Relaxed structures from a DFT study of CH2C(CH2)O adsorbed on Pt(111)

They can include metastable forms and reference structures, such as a clean host or a free molecule. Learned potentials proposed many of the starting structures, and made any amorphous part.

A slab (C3H4OPt76), relaxed in rev-vdW-DF2 with the first 38 atoms held:
84
Lattice="12.1874 0 0 -6.0937 10.5546 0 0 0 22.5" pbc="T T F"
Pt 0 0 6
Pt 4.811 0.555 6
Pt 9.622 1.111 6
Pt 2.245 1.667 6
Pt 7.056 2.222 6
Pt -0.321 2.777 6
Pt 4.49 3.333 6
Pt 9.301 3.889 6
Pt 1.924 4.444 6
Pt 6.735 5 6
Pt -0.641 5.555 6
Pt 4.169 6.111 6
Pt -3.207 6.666 6
Pt 1.604 7.222 6
Pt 6.414 7.777 6
Pt -0.962 8.333 6
Pt 3.849 8.888 6
Pt -3.528 9.444 6
Pt 1.283 9.999 6
Pt 3.207 0.37 8.283
Pt 8.018 0.926 8.283
Pt 0.641 1.481 8.283
Pt 5.452 2.037 8.283
Pt 10.263 2.592 8.283
Pt 2.886 3.148 8.283
Pt 7.697 3.703 8.283
Pt 0.321 4.259 8.283
Pt 5.132 4.814 8.283
Pt -2.245 5.37 8.283
Pt 2.566 5.925 8.283
Pt 7.377 6.481 8.283
Pt 0 7.036 8.283
Pt 4.811 7.592 8.283
Pt -2.566 8.147 8.283
Pt 2.245 8.703 8.283
Pt -5.132 9.258 8.283
Pt -0.321 9.814 8.283
Pt 4.49 10.369 8.283
Pt 1.609 0.173 10.529
Pt 6.417 0.731 10.54
Pt 11.229 1.284 10.532
Pt 3.853 1.841 10.534
Pt 8.666 2.395 10.527
Pt 1.288 2.952 10.538
Pt 6.106 3.51 10.535
Pt 3.537 4.621 10.532
Pt 5.785 6.286 10.539
Pt 3.216 7.396 10.525
Pt 5.465 9.059 10.533
Pt 2.891 10.168 10.534
Pt -1.271 4.08 10.565
Pt 8.358 5.192 10.565
Pt 0.954 5.732 10.565
Pt -1.601 6.852 10.598
Pt -4.15 7.941 10.567
Pt 0.63 8.507 10.565
Pt -1.913 9.609 10.566
Pt 4.821 0.574 12.833
Pt 9.64 1.092 12.831
Pt 2.261 1.656 12.836
Pt 7.065 2.209 12.835
Pt -0.299 2.725 12.827
Pt 4.508 3.323 12.831
Pt 9.294 3.834 12.811
Pt 1.975 4.414 12.825
Pt 6.731 4.977 12.827
Pt 4.193 6.098 12.834
Pt 1.665 7.221 12.808
Pt 6.407 7.778 12.835
Pt 3.869 8.882 12.833
Pt -3.538 9.465 12.818
Pt 1.316 10.005 12.826
Pt -6.084 10.538 12.834
Pt -0.584 5.485 12.878
Pt -3.243 6.652 12.949
Pt -0.933 8.374 12.943
O -0.79 5.766 14.973
C -1.561 6.807 15.042
C -0.968 8.146 15.046
C -3.014 6.628 15.052
H 8.855 5.644 15.411
H 0.069 8.166 15.401
H -3.592 7.46 15.469
H -1.594 8.941 15.467

A slab (C3H4OPt76), relaxed in rev-vdW-DF2 with the first 38 atoms held:
84
Lattice="12.1874 0 0 -6.0937 10.5546 0 0 0 22.5" pbc="T T F"
Pt 0 0 6
Pt 4.811 0.555 6
Pt 9.622 1.111 6
Pt 2.245 1.667 6
Pt 7.056 2.222 6
Pt -0.321 2.777 6
Pt 4.49 3.333 6
Pt 9.301 3.889 6
Pt 1.924 4.444 6
Pt 6.735 5 6
Pt -0.641 5.555 6
Pt 4.169 6.111 6
Pt -3.207 6.666 6
Pt 1.604 7.222 6
Pt 6.414 7.777 6
Pt -0.962 8.333 6
Pt 3.849 8.888 6
Pt -3.528 9.444 6
Pt 1.283 9.999 6
Pt 3.207 0.37 8.283
Pt 8.018 0.926 8.283
Pt 0.641 1.481 8.283
Pt 5.452 2.037 8.283
Pt 10.263 2.592 8.283
Pt 2.886 3.148 8.283
Pt 7.697 3.703 8.283
Pt 0.321 4.259 8.283
Pt 5.132 4.814 8.283
Pt -2.245 5.37 8.283
Pt 2.566 5.925 8.283
Pt 7.377 6.481 8.283
Pt 0 7.036 8.283
Pt 4.811 7.592 8.283
Pt -2.566 8.147 8.283
Pt 2.245 8.703 8.283
Pt -5.132 9.258 8.283
Pt -0.321 9.814 8.283
Pt 4.49 10.369 8.283
Pt 1.616 0.176 10.534
Pt 6.413 0.741 10.531
Pt 11.231 1.295 10.533
Pt 3.85 1.843 10.534
Pt 8.668 2.408 10.536
Pt 1.285 2.955 10.532
Pt 6.096 3.517 10.537
Pt 3.531 4.627 10.532
Pt 8.35 5.181 10.535
Pt 5.779 6.295 10.531
Pt -4.158 7.957 10.535
Pt 5.46 9.066 10.53
Pt 2.892 10.183 10.533
Pt -1.266 4.093 10.568
Pt 0.959 5.744 10.583
Pt -1.582 6.849 10.591
Pt 3.191 7.403 10.566
Pt 0.639 8.509 10.583
Pt -1.906 9.603 10.57
Pt 0.014 0.001 12.83
Pt 4.817 0.581 12.83
Pt 9.64 1.118 12.834
Pt 2.257 1.659 12.835
Pt 7.065 2.233 12.833
Pt -0.307 2.753 12.829
Pt 4.51 3.33 12.833
Pt 9.292 3.874 12.834
Pt 1.962 4.404 12.807
Pt 6.743 4.997 12.832
Pt 4.216 6.095 12.827
Pt -3.236 6.662 12.817
Pt 6.422 7.782 12.835
Pt 3.89 8.911 12.826
Pt -3.544 9.458 12.838
Pt 1.309 10.045 12.804
Pt 1.686 7.23 12.878
Pt -0.666 5.497 12.954
Pt -1.003 8.381 12.954
C -0.518 5.698 15.049
C 0.051 7.048 15.034
O 1.339 7.199 14.97
C -0.814 8.229 15.052
H 0.18 4.935 15.411
H -0.312 9.134 15.411
H -1.525 5.614 15.473
H -1.813 8.079 15.476
